Relaxed structures: amorphous In70Sn19Mg11 oxide

A learned potential made each cell by melting and quenching, and DFT then relaxed it at 0 K.

A cell of the glass, with its volume free (In28Mg4O62Sn8), relaxed in r2SCAN+rVV10:
102
Lattice="10.9392 0 0 0 10.9392 0 0 0 10.9392" pbc="T T T"
O 4.935 1.331 0.04
O 3.518 9.842 0.219
O 5.759 7.191 0.285
O 2.582 3.379 0.42
O 7.253 9.943 0.66
O 7.512 1.969 0.835
O 6.798 4.666 0.755
O 8.357 7.399 0.862
In 1.375 10.032 0.86
O 10.145 10.801 0.886
O 10.118 3.159 1.043
In 3.84 7.885 1.12
O 0.077 8.316 1.063
In 4.469 0.227 1.69
O 10.883 5.737 1.777
In 9.039 9.142 1.842
In 9.249 1.384 1.915
O 2.904 6.014 1.881
Mg 6.148 3.174 1.976
Sn 6.888 6.412 1.975
In 2.504 2.695 2.331
O 2.335 0.562 2.365
O 2.358 8.834 2.545
O 4.501 2.205 2.609
In 1.088 7.177 2.728
Sn 10.077 4.278 2.833
O 5.092 7.505 2.775
O 5.857 4.976 3.136
O 0.964 3.589 3.306
O 8.39 5.442 3.294
O 8.794 10.736 3.344
O 5.092 10.365 3.467
O 9.303 2.583 3.606
In 3.989 5.686 3.629
O 7.505 7.869 3.612
O 10.245 8.209 3.582
O 6.633 2.656 3.898
In 2.726 10.302 4.081
Sn 5.69 8.629 4.324
O 3.247 3.825 4.481
O 10.569 5.409 4.647
O 2.167 6.447 4.597
Sn 9.111 6.945 4.719
In 7.917 1.338 4.751
In 4.736 2.24 4.767
In 7.014 4.499 4.916
In 10.099 9.99 4.893
Sn 1.35 4.342 5.153
O 3.793 9.005 5.348
O 1.098 10.361 5.343
O 4.982 6.651 5.404
O 3.484 0.823 5.573
O 0.742 2.603 5.973
O 8.998 0.347 6.142
O 7.784 6.107 6.074
O 6.467 9.122 6.126
O 6.205 0.969 6.168
Sn 3.161 7.267 6.219
O 9.563 8.352 6.163
O 8.156 3.071 6.292
O 5.397 3.76 6.312
In 1.792 0.919 6.835
O 2.335 5.158 6.892
Mg 6.118 7.343 6.998
In 4.856 10.383 6.972
In 9.967 2.33 7.195
O 10.375 4.621 7.361
O 1.524 7.655 7.398
Sn 6.583 2.52 7.534
Mg 7.767 10.446 7.509
O 0.01 0.342 7.727
In 3.724 3.776 7.822
O 4.281 7.874 7.78
In 10.648 8.94 7.895
In 8.624 5.604 8.067
Sn 0.809 5.843 8.13
O 3.145 10.648 8.158
O 4.816 2.044 8.357
O 2.119 2.529 8.443
O 7.741 1.296 8.623
O 7.028 6.917 8.675
O 10.23 7.053 8.73
O 7.123 4.061 8.778
O 6.151 9.983 8.768
O 8.924 9.661 9.001
In 2.852 8.774 9.136
O 9.994 2.373 9.372
O 4.086 4.974 9.422
O 0.878 9.441 9.601
In 10.403 0.224 9.74
In 3.293 1.238 9.723
In 5.961 5.504 9.918
O 1.008 5.159 9.955
O 9.059 5.259 10.095
In 7.239 8.505 10.062
In 6.7 0.538 10.271
In 0.789 3.058 10.351
In 8.408 3.416 10.526
O 2.699 7.252 10.454
O 1.377 0.969 10.64
Mg 2.765 5.323 10.903
In 10.319 6.652 10.917

A cell of the glass, with its volume free (In28Mg5O61Sn7), relaxed in r2SCAN+rVV10:
101
Lattice="10.8653 0 0 0 10.8653 0 0 0 10.8653" pbc="T T T"
Mg 4.062 3.92 0.047
O 6.523 8.587 0.116
O 3.872 10.485 0.242
In 5.942 6.567 0.339
In 10.488 8.54 0.296
In 6.931 1.783 0.529
In 8.771 4.657 0.578
O 10.86 4.063 0.885
O 10.104 6.466 0.913
O 4.163 7.765 0.877
O 0.692 0.867 1.172
O 3.015 2.493 1.179
O 1.607 9.01 1.346
Sn 5.373 9.568 1.415
O 8.947 1.518 1.595
O 1.889 6.019 1.558
O 7.35 3.567 1.799
In 2.576 0.281 1.903
O 4.702 4.497 1.853
O 9.388 9.264 1.865
O 5.974 0.566 1.959
O 7.25 6.283 1.987
Sn 2.767 7.65 2.397
In 10.12 0.138 2.683
In 0.287 5.284 2.777
O 3.791 9.516 2.865
Sn 3.489 3.342 2.963
In 8.307 7.811 3.02
O 6.463 8.991 3.046
Sn 8.385 2.698 3.263
In 6.04 5.29 3.377
O 4.295 6.748 3.531
O 3.135 1.469 3.575
O 10.071 3.616 3.655
Mg 6.588 0.062 3.823
O 1.875 4.216 3.884
O 9.882 6.498 3.931
O 1.742 7.265 4.143
O 8.339 0.914 4.158
O 0.286 0.769 4.302
O 7.388 3.955 4.556
O 4.568 4.104 4.574
In 4.912 8.502 4.566
O 9.235 9.106 4.659
O 7.183 6.785 4.791
O 5.712 1.359 5.082
In 3.094 5.703 5.088
In 0.531 2.777 5.165
In 0.096 8.016 5.266
In 3.608 0.896 5.497
In 8.789 5.36 5.469
O 6.267 9.748 5.546
O 3.383 9.71 5.609
In 9.64 0.085 5.759
Mg 6.005 3.232 5.864
O 4.227 7.212 6.197
In 7.741 8.354 6.179
O 10.495 4.391 6.29
O 2.061 2 6.411
O 9.51 7.169 6.72
O 0.299 9.879 6.746
O 10.26 1.751 6.783
Sn 6.419 0.518 6.911
O 2.424 4.97 6.888
O 1.274 7.51 7.012
Sn 2.962 8.583 7.178
O 8.176 10.262 7.229
O 4.541 1.562 7.335
O 7.262 2.295 7.316
O 5.134 4.301 7.365
Mg 0.695 5.631 7.385
O 8.001 4.778 7.466
In 3.205 3.314 7.767
In 0.999 0.704 8.016
In 9.391 3.207 7.998
In 5.084 6.338 7.973
O 6.855 7.541 7.963
Mg 10.823 8.682 8.292
O 5.674 10.308 8.448
O 2.596 10.088 8.498
In 8.673 6.424 8.614
O 3.804 7.748 8.789
In 6.547 3.783 8.915
O 10.486 5.262 9.016
O 2.522 1.871 9.189
In 7.385 9.355 9.239
In 4.254 0.708 9.302
O 10.76 2.15 9.316
O 9.205 8.269 9.422
O 0.083 10.205 9.676
O 5.031 5.281 9.842
O 1.075 7.572 9.842
O 8.265 3.062 9.993
O 2.28 4.411 9.989
O 5.326 2.446 10.143
O 7.54 5.647 10.147
O 7.8 0.253 10.244
In 2.782 8.767 10.299
In 9.728 0.819 10.522
Sn 0.853 5.687 10.62
In 1.309 2.624 10.827

A cell of the glass, with its volume free (In28Mg4O62Sn8), relaxed in r2SCAN+rVV10:
102
Lattice="10.9987 0 0 0 10.9987 0 0 0 10.9987" pbc="T T T"
O 1.055 1.962 0.139
O 3.753 3.037 0.099
In 5.93 0.244 0.341
O 2.601 8.508 0.282
In 8.332 8.931 0.566
Sn 10.515 0.877 0.819
In 9.157 3.873 0.815
In 0.674 6.012 0.803
In 5.655 3.684 1.047
Sn 3.748 6.847 1.003
O 10.656 8.024 1.141
In 2.698 1.997 1.436
O 1.082 10.483 1.382
O 6.754 9.91 1.71
O 9.379 10.484 1.738
O 4.237 0.466 1.788
O 4.917 5.516 1.922
O 7.682 7.515 2.022
O 7.501 4.327 2.059
O 10.249 5.179 2.133
O 9.865 2.242 2.231
O 2.13 6.339 2.274
O 4.391 8.268 2.322
In 2.993 9.793 2.304
O 7.02 1.559 2.526
O 4.439 2.937 2.77
In 10.754 9.319 2.952
Mg 7.984 10.899 3.029
In 8.835 6.285 3.156
O 1.772 1.964 3.283
In 6.221 8.447 3.357
Sn 5.317 1.198 3.486
In 4.181 4.783 3.715
O 1.679 9.029 3.734
In 7.792 3.201 3.781
In 10.816 2.238 4.06
In 1.48 7.005 4.221
O 10.386 7.451 4.205
O 3.75 0.11 4.284
O 9.28 10.005 4.305
O 6.421 10.59 4.388
O 8.66 4.914 4.788
O 7.663 7.644 4.833
O 6.173 2.453 4.908
O 2.944 5.785 4.981
O 8.923 1.95 5.085
O 4.804 8.237 5.107
Sn 2.424 1.32 5.156
O 5.545 5.276 5.239
O 0.576 0.764 5.411
O 3.324 3.04 5.566
O 0.241 3.623 5.565
Sn 9.303 8.608 5.754
In 7.42 0.752 6.035
In 4.625 10.048 5.962
Mg 10.201 5.279 6.095
In 7.348 5.971 6.176
O 0.885 6.265 6.358
In 5.216 3.463 6.532
In 4.383 6.747 6.501
In 1.981 4.43 6.555
O 5.466 0.805 6.727
O 10.97 9.19 6.731
Mg 9.775 2.591 6.838
O 2.807 0.232 6.908
O 9.178 6.858 7.008
O 8.224 9.952 7.029
Mg 0.829 10.884 7.265
O 6.943 4.312 7.381
O 3.843 5.017 7.569
O 6.249 7.077 7.718
O 8.032 1.819 7.804
In 1.054 7.787 7.756
O 10.063 4.273 7.876
O 3.111 7.709 7.889
O 5.018 9.588 8.05
O 10.736 1.309 8.078
In 4.218 0.812 8.407
In 7.001 8.965 8.389
O 4.816 2.749 8.519
O 1.97 3.453 8.483
In 9.003 0.454 9.005
O 1.706 9.663 9.026
In 6.999 3.196 9.114
In 9.586 5.958 9.085
In 0.187 2.966 9.39
Sn 3.66 8.91 9.448
Sn 3.55 4.233 9.489
O 0.181 7.339 9.601
In 6.5 6.356 9.746
O 8.143 7.686 9.8
O 7.408 10.355 9.962
O 8.048 4.846 10.109
O 5.406 4.742 10.157
O 4.157 10.783 10.199
O 10.211 10.353 10.307
O 9.414 2.069 10.513
O 10.718 4.697 10.524
O 4.965 7.667 10.458
O 2.656 5.72 10.655
Sn 0.695 9.073 10.712
O 6.549 2.166 10.86

A cell of the glass, with its volume free (In28Mg5O61Sn7), relaxed in r2SCAN+rVV10:
101
Lattice="10.852 0 0 0 10.852 0 0 0 10.852" pbc="T T T"
O 6.031 0.188 0.236
O 8.233 2.434 0.541
In 9.619 6.97 0.555
Mg 10.496 10.599 0.621
In 10.306 3.151 0.703
O 3.122 9.942 0.735
Sn 1.675 5.656 0.769
Mg 2.435 0.875 1.007
O 6.158 5.022 1.044
O 8.546 10.482 1.17
In 4.325 3.516 1.304
O 2.327 7.465 1.319
In 4.96 9.342 1.447
O 10.571 8.697 1.539
Sn 7.222 1.082 1.748
O 5.063 7.306 1.684
O 7.877 7.52 1.699
O 10.746 5.678 1.779
O 0.931 0.287 2.11
O 2.664 4.594 2.161
O 5.826 2.43 2.31
O 3.25 1.892 2.403
In 1.632 9.143 2.516
O 10.815 3.019 2.666
Sn 6.521 6.291 2.673
In 8.937 9.037 2.75
O 6.166 10.477 2.784
O 7.932 4.95 3.319
O 3.624 9.527 3.304
O 8.103 1.917 3.435
Mg 1.481 1.961 3.412
In 10.024 4.798 3.538
In 4.557 0.75 3.633
O 5.14 4.997 3.769
In 6.633 3.457 4.049
In 2.828 5.226 4.063
O 9.078 7.471 4.275
O 6.212 7.396 4.407
O 8.854 10.218 4.463
O 0.959 8.855 4.568
Sn 9.402 1.295 4.771
O 0.645 5.804 4.771
O 2.311 3.4 4.887
In 4.434 8.541 4.888
O 0.494 1.252 5.033
O 5.525 2.006 5.066
O 9.757 3.448 5.203
O 3.203 0.712 5.251
O 3.594 6.58 5.384
In 7.569 8.713 5.415
Sn 10.611 7.484 5.53
O 5.909 9.942 5.557
Mg 5.482 5.89 5.716
In 1.693 10.347 5.868
In 3.757 2.548 6.22
O 6.646 4.384 6.187
In 0.766 3.292 6.32
O 8.376 1.493 6.527
In 6.415 0.778 6.631
O 3.35 8.872 6.649
In 8.509 3.848 6.848
O 8.988 8.321 6.857
O 5.969 7.53 7.134
In 2.599 6.651 7.234
O 0.742 7.728 7.252
O 4.04 4.517 7.397
O 9.216 5.729 7.445
O 0.426 10.712 7.438
O 2.133 2.252 7.622
O 5.122 1.994 7.735
O 1.437 4.968 7.663
O 10.269 3.2 7.961
Mg 5.785 3.867 8.041
In 7.689 6.914 8.183
Sn 4.757 8.944 8.171
In 10.275 9.084 8.395
O 6.194 10.379 8.35
O 7.622 3.042 8.685
In 9.232 1.621 8.797
In 10.623 5.196 8.921
O 3.46 10.345 8.936
In 1.591 0.69 8.985
In 2.738 3.78 9.039
O 3.524 7.41 9.001
O 8.894 10.54 9.066
O 6.463 5.472 9.201
In 4.835 1.055 9.588
O 8.748 7.946 9.691
O 5.706 8.41 10.048
O 0.707 9.776 9.965
O 0.622 6.793 10.121
In 7.421 9.669 10.158
O 10.758 1.454 10.344
O 2.926 1.9 10.251
O 5.393 3.056 10.288
In 2.244 8.496 10.297
O 0.994 4.109 10.422
Sn 7.248 3.983 10.5
O 9.104 4.897 10.544
In 5.059 6.448 10.54
O 3.455 5.086 10.586

A cell of the glass, with its volume free (In28Mg4O62Sn8), relaxed in r2SCAN+rVV10:
102
Lattice="11.0621 0 0 0 11.0621 0 0 0 11.0621" pbc="T T T"
O 3.843 2.828 0.133
O 2.211 0.593 0.234
O 7.797 1.861 0.442
In 0.416 7.323 0.353
O 4.846 9.891 0.375
O 4.655 7.152 0.494
O 6.231 4.562 0.82
O 2.171 8.448 0.755
O 10.525 9.227 0.783
In 1.722 2.55 0.946
O 7.121 7.63 1.21
O 5.314 1.08 1.628
In 1.019 10.284 1.601
Mg 6.567 10.528 1.585
O 9.293 3.566 1.68
Sn 3.882 8.769 1.73
In 9.196 1.438 1.836
O 1.252 4.353 1.785
In 8.928 8.431 1.833
In 5.197 3.139 2.023
Sn 5.805 6.261 2.049
O 10.443 6.813 2.118
O 0.21 1.197 2.22
O 8.412 10.501 2.316
O 2.869 10.269 2.606
O 3.22 2.353 2.728
In 10.422 4.825 2.743
O 4.439 4.9 2.945
O 4.492 7.521 3.124
O 5.41 10.083 3.207
Sn 4.091 0.599 3.348
In 2.447 4.331 3.504
O 0.5 9.408 3.587
O 6.853 5.868 3.681
O 9.136 1.474 3.928
O 6.219 2.886 3.868
O 8.945 8.208 4.019
O 0.411 3.57 4.178
O 1.717 6.233 4.196
In 10.978 7.447 4.3
In 9.066 10.241 4.318
O 1.884 0.77 4.392
Sn 0.037 1.623 4.385
O 9.835 5.694 4.732
In 5.625 4.616 4.94
In 3.373 7.222 4.862
Mg 7.905 6.77 5.079
In 7.336 1.75 5.151
Mg 5.552 9.777 5.207
O 4.536 0.84 5.279
O 3.349 3.71 5.335
Sn 1.515 10.01 5.273
O 7.366 10.744 5.352
O 3.471 9.173 5.476
O 10.594 11.006 5.588
In 2.713 1.818 6.027
O 6.502 8.043 5.975
In 10.753 4.354 6.09
O 0.818 8.323 6.076
O 8.986 2.817 6.192
O 4.389 6.021 6.173
O 0.539 2.282 6.424
O 7.032 5.301 6.47
O 6.326 2.636 6.835
O 2.183 10.967 6.985
O 9.334 8.149 7.233
In 7.538 9.338 7.222
In 3.154 4.608 7.259
O 5.534 10.288 7.294
In 9.97 1.222 7.46
O 1.146 4.95 7.503
Mg 5.823 6.748 7.457
Sn 7.861 3.793 7.607
In 5.112 1.199 7.722
O 9.531 5.059 7.735
In 3.645 9.468 7.774
O 8.29 0.041 7.932
O 3.361 2.516 7.923
In 0.182 8.974 8.038
O 2.109 8.442 8.678
O 0.008 10.994 8.712
Sn 9.101 6.74 8.76
O 7.265 7.43 8.843
O 4.788 7.996 8.814
O 8.902 2.514 8.942
O 4.18 5.331 8.907
In 1.745 1.014 9.043
O 3.668 0.133 9.123
O 7.019 4.468 9.304
In 0.346 4.6 9.426
O 10.574 7.737 9.565
O 5.775 1.676 9.699
In 7.778 0.755 9.776
In 3.191 7.045 9.864
O 0.901 2.703 10.017
In 5.151 3.891 9.985
O 9.628 5.408 10.355
In 6.187 8.384 10.4
O 1.595 5.888 10.467
O 7.356 10.066 10.786
Sn 4.285 0.761 10.926
In 8.261 3.903 10.963

A cell of the glass, with its volume free (In28Mg4O62Sn8), relaxed in r2SCAN+rVV10:
102
Lattice="10.9174 0 0 0 10.9174 0 0 0 10.9174" pbc="T T T"
O 3.728 6.036 0.03
O 1.396 7.787 0.116
In 8.309 3.627 0.219
O 1.371 10.604 0.595
O 6.241 9.91 0.824
O 8.877 10.506 0.785
O 4.2 1.266 0.906
O 9.611 5.041 0.878
O 3.695 8.771 0.867
O 7.227 1.937 0.951
In 5.735 5.687 1.023
Sn 2.634 7.001 1.519
O 9.437 7.673 1.465
O 4.777 3.843 1.571
In 0.284 3.972 1.627
Mg 7.811 8.834 1.664
O 10.254 2.086 1.805
O 2.014 2.762 1.76
In 4.527 10.486 1.971
O 7.267 4.563 2.054
In 1.064 0.963 2.485
O 1.559 5.474 2.521
In 8.783 0.857 2.566
In 8.592 6.112 2.59
O 6.753 7.302 2.621
O 4.176 6.283 2.732
In 6.207 2.82 2.84
In 3.217 4.201 3.039
O 1.717 7.941 3.137
O 2.731 10.775 3.16
O 7.995 9.975 3.409
O 9.988 4.701 3.526
O 5.402 0.777 3.564
O 4.624 9.078 3.695
O 10.575 10.883 3.688
O 7.917 2.266 3.915
In 0.304 6.427 4.124
Sn 5.404 7.22 4.102
O 4.643 3.166 4.212
Mg 9.616 9.235 4.325
O 9.291 7.286 4.379
O 1.588 2.203 4.497
Sn 2.656 9.049 4.492
In 3.544 1.342 4.598
In 6.385 10.287 4.703
In 8.956 3.656 5.022
O 6.116 5.686 5.139
O 2.882 4.748 5.222
In 0.321 0.789 5.545
O 6.56 8.38 5.551
O 3.81 7.666 5.684
O 1.091 8.079 5.693
O 2.328 10.608 5.669
O 0.487 5.302 5.865
Mg 7.832 6.834 5.968
Mg 1.39 3.479 6.1
In 4.737 4.32 6.069
O 10.138 10.054 6.247
O 7.287 0.552 6.254
O 10.125 2.52 6.299
O 8.581 5.055 6.549
In 2.284 6.38 6.519
O 3.951 1.971 6.64
O 4.876 10.418 6.885
O 6.278 3.328 7.05
O 8.979 8.026 7.18
Sn 5.771 1.372 7.301
In 5.211 8.305 7.275
O 1.193 1.458 7.353
In 8.385 10.178 7.425
Sn 0.045 8.555 7.508
In 2.861 0.227 7.621
In 10.36 5.353 7.704
O 3.58 5.384 7.835
O 6.584 6.717 7.831
O 0.924 3.945 8.151
O 0.918 6.854 8.176
In 7.325 4.668 8.29
Sn 10.525 2.268 8.394
O 1.308 9.755 8.511
O 9.204 0.545 8.855
O 6.939 9.502 8.922
O 3.916 8.372 8.965
O 8.925 3.319 9.072
In 8.023 7.659 9.148
O 6.112 1.43 9.237
O 9.129 5.936 9.274
Sn 2.572 4.932 9.506
O 9.984 8.682 9.514
O 3.36 0.095 9.603
O 3.394 3.139 9.724
O 0.378 1.703 10.13
O 6.487 4.35 10.208
Sn 2.424 9.298 10.178
In 7.357 0.269 10.419
In 5.357 8.541 10.425
In 10.49 10.596 10.397
In 5.208 2.705 10.708
O 1.04 5.106 10.721
In 2.377 1.625 10.779
In 10.482 6.771 10.781
O 6.828 7.217 10.872
